Relaxed surfaces of PdPt7 (Fm-3m)

Miller indices refer to the conventional cell with roughly a = 7.9 Å. A slab's termination, or an adsorbate's site, needn't be the most stable one. Unless it was free, the lattice is the bulk crystal's, which may come from another functional.

A (111) slab (6 Pd and 42 Pt atoms, net moment 11.8 μB), relaxed in r2SCAN with the first 16 atoms held:
48
Lattice="5.5626 0 0 0 9.6348 0 0 0 25.6347" pbc="T T F"
Pt 0 1.606 11.682
Pd 2.781 1.606 11.682
Pt 1.391 4.014 11.682
Pt 4.172 4.014 11.682
Pd 0 6.423 11.682
Pt 2.781 6.423 11.682
Pt 1.391 8.832 11.682
Pt 4.172 8.832 11.682
Pt 0 0 13.953
Pt 2.781 0 13.953
Pt 1.391 2.409 13.953
Pt 4.172 2.409 13.953
Pt 0 4.817 13.953
Pt 2.781 4.817 13.953
Pt 1.391 7.226 13.953
Pt 4.172 7.226 13.953
Pd 2.781 4.813 7.039
Pd 0 9.63 7.039
Pt 1.39 2.404 7.152
Pt 4.173 2.404 7.152
Pt 0 4.811 7.153
Pt 1.391 7.222 7.152
Pt 4.171 7.222 7.152
Pt 2.781 9.629 7.153
Pt 1.384 0.798 9.415
Pt 4.178 0.798 9.415
Pt 0 3.21 9.432
Pt 2.781 3.218 9.415
Pt 1.397 5.615 9.415
Pt 4.166 5.615 9.415
Pt 0 8.035 9.415
Pt 2.781 8.028 9.432
Pt 1.39 0.804 16.21
Pt 4.172 0.804 16.21
Pd 0 3.213 16.226
Pt 2.781 3.213 16.21
Pt 1.391 5.621 16.21
Pt 4.172 5.621 16.21
Pt 0 8.03 16.21
Pd 2.781 8.03 16.226
Pt 0 1.608 18.508
Pt 2.781 1.61 18.494
Pt 1.393 4.021 18.508
Pt 4.17 4.021 18.508
Pt 0 6.427 18.494
Pt 2.781 6.426 18.508
Pt 1.388 8.838 18.508
Pt 4.174 8.838 18.508

A (110) slab (4 Pd and 28 Pt atoms), relaxed in r2SCAN:
32
Lattice="5.5626 0 0 0 7.8668 0 0 0 25.4053" pbc="T T F"
Pt 1.389 1.94 7.412
Pt 4.174 1.94 7.412
Pd 2.781 4.031 8.394
Pt 0 3.951 8.539
Pt 0 7.802 8.521
Pt 2.781 7.806 8.537
Pt 1.386 5.89 9.782
Pt 4.176 5.89 9.782
Pt 1.4 1.984 10.037
Pt 4.163 1.984 10.037
Pt 0 3.996 11.324
Pt 2.781 3.996 11.284
Pd 0 7.82 11.31
Pt 2.781 7.821 11.308
Pt 1.386 1.974 12.707
Pt 4.176 1.974 12.707
Pt 1.395 5.908 12.698
Pt 4.168 5.908 12.698
Pt 0 0.063 14.121
Pt 2.781 0.063 14.081
Pt 0 3.888 14.097
Pd 2.781 3.886 14.095
Pt 1.382 5.917 15.368
Pt 4.181 5.917 15.368
Pt 1.395 1.957 15.624
Pt 4.168 1.957 15.624
Pt 2.781 0.018 16.866
Pt 0 3.872 16.869
Pt 2.781 3.868 16.884
Pd 0 0.098 17.011
Pt 1.393 5.873 17.993
Pt 4.17 5.873 17.993

A (331) slab (12 Pd and 84 Pt atoms, net moment 24 μB), relaxed in r2SCAN with the first 32 atoms held:
96
Lattice="5.5626 0 0 0 24.247 0 0 0 24.2062" pbc="T T F"
Pt 0 3.19 10.75
Pd 2.781 3.19 10.75
Pt 1.391 9.252 10.75
Pt 4.172 9.252 10.75
Pd 0 15.314 10.75
Pt 2.781 15.314 10.75
Pt 1.391 21.376 10.75
Pt 4.172 21.376 10.75
Pt 1.391 0.957 11.652
Pt 4.172 0.957 11.652
Pt 0 7.019 11.652
Pt 2.781 7.019 11.652
Pt 1.391 13.081 11.652
Pt 4.172 13.081 11.652
Pt 0 19.142 11.652
Pt 2.781 19.142 11.652
Pt 1.391 4.786 12.554
Pt 4.172 4.786 12.554
Pt 0 10.847 12.554
Pd 2.781 10.847 12.554
Pt 1.391 16.909 12.554
Pt 4.172 16.909 12.554
Pd 0 22.971 12.554
Pt 2.781 22.971 12.554
Pt 0 2.552 13.457
Pt 2.781 2.552 13.457
Pt 1.391 8.614 13.457
Pt 4.172 8.614 13.457
Pt 0 14.676 13.457
Pt 2.781 14.676 13.457
Pt 1.391 20.738 13.457
Pt 4.172 20.738 13.457
Pd 2.781 12.041 7.187
Pd 0 24.164 7.187
Pt 1.397 5.92 7.315
Pt 4.165 5.92 7.315
Pt 0 12.01 7.317
Pt 1.384 18.043 7.315
Pt 4.179 18.043 7.315
Pt 2.781 24.133 7.317
Pt 0 3.764 8.029
Pt 2.781 3.753 8.008
Pt 1.396 9.877 8.049
Pt 4.167 9.877 8.049
Pt 0 15.876 8.008
Pt 2.781 15.887 8.029
Pt 1.385 22 8.049
Pt 4.177 22 8.049
Pt 1.386 1.637 8.842
Pt 4.176 1.637 8.842
Pd 0 7.712 8.813
Pt 2.781 7.728 8.817
Pt 1.395 13.76 8.842
Pt 4.168 13.76 8.842
Pd 2.781 19.836 8.813
Pt 0 19.851 8.817
Pt 1.393 5.453 9.904
Pt 4.17 5.453 9.904
Pt 0 11.519 9.908
Pt 2.781 11.536 9.864
Pt 1.388 17.577 9.904
Pt 4.174 17.577 9.904
Pt 2.781 23.643 9.908
Pt 0 23.66 9.864
Pt 1.401 0.302 14.31
Pt 4.162 0.302 14.31
Pt 2.781 6.346 14.3
Pd 0 6.359 14.321
Pt 1.38 12.426 14.31
Pt 4.182 12.426 14.31
Pt 0 18.47 14.3
Pd 2.781 18.483 14.321
Pt 1.387 4.083 15.349
Pt 4.175 4.083 15.349
Pt 1.394 16.206 15.349
Pt 4.169 16.206 15.349
Pt 0 10.138 15.358
Pt 2.781 10.132 15.351
Pt 0 22.256 15.351
Pt 2.781 22.262 15.358
Pt 0 1.951 16.171
Pt 1.391 8.006 16.195
Pt 4.172 8.006 16.195
Pt 2.781 14.074 16.171
Pt 1.391 20.129 16.195
Pt 4.172 20.129 16.195
Pd 2.781 1.991 16.309
Pd 0 14.114 16.309
Pt 0 5.837 16.905
Pt 2.781 5.833 16.884
Pt 1.396 11.904 16.879
Pt 4.167 11.904 16.879
Pt 0 17.957 16.884
Pt 2.781 17.96 16.905
Pt 1.385 24.028 16.879
Pt 4.177 24.028 16.879

A (211) slab (8 Pd and 56 Pt atoms), relaxed in r2SCAN with the first 24 atoms held:
64
Lattice="5.5626 0 0 0 13.6256 0 0 0 26.3235" pbc="T T F"
Pt 0 2.271 11.154
Pt 2.781 2.271 11.154
Pt 0 9.084 11.154
Pd 2.781 9.084 11.154
Pt 1.391 4.542 11.957
Pt 4.172 4.542 11.957
Pt 1.391 11.355 11.957
Pt 4.172 11.355 11.957
Pd 0 0 12.76
Pt 2.781 0 12.76
Pt 0 6.813 12.76
Pt 2.781 6.813 12.76
Pt 1.391 2.271 13.563
Pt 4.172 2.271 13.563
Pt 1.391 9.084 13.563
Pt 4.172 9.084 13.563
Pt 0 4.542 14.366
Pd 2.781 4.542 14.366
Pt 0 11.355 14.366
Pt 2.781 11.355 14.366
Pt 1.391 0 15.169
Pt 4.172 0 15.169
Pt 1.391 6.813 15.169
Pt 4.172 6.813 15.169
Pt 1.397 4.744 7.329
Pt 4.166 4.744 7.329
Pt 1.388 11.552 7.335
Pt 4.174 11.552 7.335
Pd 2.781 0.178 7.822
Pt 0 6.951 7.941
Pt 2.781 6.959 7.95
Pt 0 0.143 7.954
Pt 1.385 2.352 8.586
Pt 4.177 2.352 8.586
Pt 1.391 9.156 8.59
Pt 4.172 9.156 8.59
Pd 0 4.543 9.615
Pt 2.781 4.541 9.625
Pt 0 11.358 9.634
Pt 2.781 11.377 9.617
Pt 1.401 0.064 10.332
Pt 4.161 0.064 10.332
Pt 1.388 6.864 10.36
Pt 4.174 6.864 10.36
Pt 0 2.23 15.96
Pt 2.781 2.219 15.962
Pd 0 9.046 15.993
Pt 2.781 9.024 15.975
Pt 1.381 4.553 16.716
Pt 4.181 4.553 16.716
Pt 1.396 11.37 16.696
Pt 4.167 11.37 16.696
Pt 0 6.749 17.713
Pt 2.781 6.721 17.746
Pt 0 13.576 17.731
Pd 2.781 13.538 17.802
Pt 1.38 2.15 18.358
Pt 4.182 2.15 18.358
Pt 1.392 8.908 18.407
Pt 4.171 8.908 18.407
Pt 2.781 4.321 18.985
Pt 0 11.138 18.964
Pt 2.781 11.093 18.994
Pd 0 4.394 19.095
